Relaxed crystal structures

LiMgAg3 (P21/m), relaxed in r2SCAN:
{"group": "P2_1/m", "cell": {"a": 4.968, "b": 4.725, "c": 7.666, "beta": 108.79}, "sites": [["Li", "2e", 0.2043, 0.25, 0.2887], ["Mg", "2e", 0.4231, 0.25, 0.7003], ["Ag", "2e", 0.026, 0.25, 0.898], ["Ag", "2e", 0.6278, 0.25, 0.101], ["Ag", "2e", 0.8197, 0.25, 0.4992]]}

CaMgAl3 (I-4m2), relaxed in r2SCAN:
{"group": "I-4m2", "cell": {"a": 4.345, "c": 11.738}, "sites": [["Ca", "2a", 0, 0, 0], ["Mg", "2c", 0, 0.5, 0.25], ["Al", "2d", 0, 0.5, 0.75], ["Al", "4e", 0, 0, 0.3915]]}

NaMgAl3 (I-4m2), relaxed in r2SCAN:
{"group": "I-4m2", "cell": {"a": 4.284, "c": 12.122}, "sites": [["Na", "2a", 0, 0, 0], ["Mg", "2c", 0, 0.5, 0.25], ["Al", "2d", 0, 0.5, 0.75], ["Al", "4e", 0, 0, 0.3933]]}

MgAg3Al (P21/c), relaxed in r2SCAN:
{"group": "P2_1/c", "cell": {"a": 7.533, "b": 5.112, "c": 9.567, "beta": 112.61}, "sites": [["Mg", "4e", 0.2418, 0.1574, 0.0063], ["Ag", "4e", 0.0483, 0.159, 0.2049], ["Ag", "4e", 0.1593, 0.6572, 0.0972], ["Ag", "4e", 0.4518, 0.1733, 0.8153], ["Al", "4e", 0.3459, 0.657, 0.8854]]}

MgNiAl3 (P21/m), relaxed in r2SCAN:
{"group": "P2_1/m", "cell": {"a": 6.222, "b": 3.775, "c": 7.178, "beta": 106.6}, "sites": [["Mg", "2e", 0.1861, 0.25, 0.1698], ["Ni", "2e", 0.4842, 0.25, 0.7482], ["Al", "2e", 0.09, 0.25, 0.6466], ["Al", "2e", 0.6435, 0.25, 0.4752], ["Al", "2e", 0.6549, 0.25, 0.0958]]}

MgNiAl3 (P4/mmm), relaxed in r2SCAN:
{"group": "P4/mmm", "cell": {"a": 2.868, "c": 18.544}, "sites": [["Al", "1a", 0, 0, 0], ["Ni", "2h", 0.5, 0.5, 0.0762], ["Al", "2g", 0, 0, 0.1545], ["Mg", "2h", 0.5, 0.5, 0.273], ["Al", "2g", 0, 0, 0.3931], ["Al", "1d", 0.5, 0.5, 0.5]]}

MgAg3Sn (Cmcm), relaxed in r2SCAN:
{"group": "Cmcm", "cell": {"a": 4.313, "b": 20.32, "c": 4.313}, "sites": [["Mg", "4c", 0, 0.1469, 0.25], ["Ag", "4c", 0, 0.5491, 0.25], ["Ag", "4c", 0, 0.7498, 0.25], ["Ag", "4c", 0, 0.9532, 0.25], ["Sn", "4c", 0, 0.3498, 0.25]]}

MgAg3Sn (P21/m), relaxed in r2SCAN:
{"group": "P2_1/m", "cell": {"a": 5.162, "b": 4.824, "c": 8.014, "beta": 109.38}, "sites": [["Sn", "2e", 0.2169, 0.25, 0.2977], ["Mg", "2e", 0.4222, 0.25, 0.7108], ["Ag", "2e", 0.0346, 0.25, 0.9012], ["Ag", "2e", 0.624, 0.25, 0.0939], ["Ag", "2e", 0.8327, 0.25, 0.5009]]}

MgPd3Sn (C2/c), relaxed in r2SCAN:
{"group": "C2/c", "cell": {"a": 4.61, "b": 15.351, "c": 4.604, "beta": 91.09}, "sites": [["Mg", "4e", 0, 0.1442, 0.25], ["Pd", "4e", 0, 0.5547, 0.25], ["Pd", "4e", 0, 0.7497, 0.25], ["Pd", "4e", 0, 0.9451, 0.25], ["Sn", "4e", 0, 0.3558, 0.25]]}

MgPd3Sn (Cmcm), relaxed in r2SCAN:
{"group": "Cmcm", "cell": {"a": 4.603, "b": 15.36, "c": 4.607}, "sites": [["Mg", "4c", 0, 0.1443, 0.25], ["Pd", "4c", 0, 0.5547, 0.25], ["Pd", "4c", 0, 0.7497, 0.25], ["Pd", "4c", 0, 0.9451, 0.25], ["Sn", "4c", 0, 0.3558, 0.25]]}
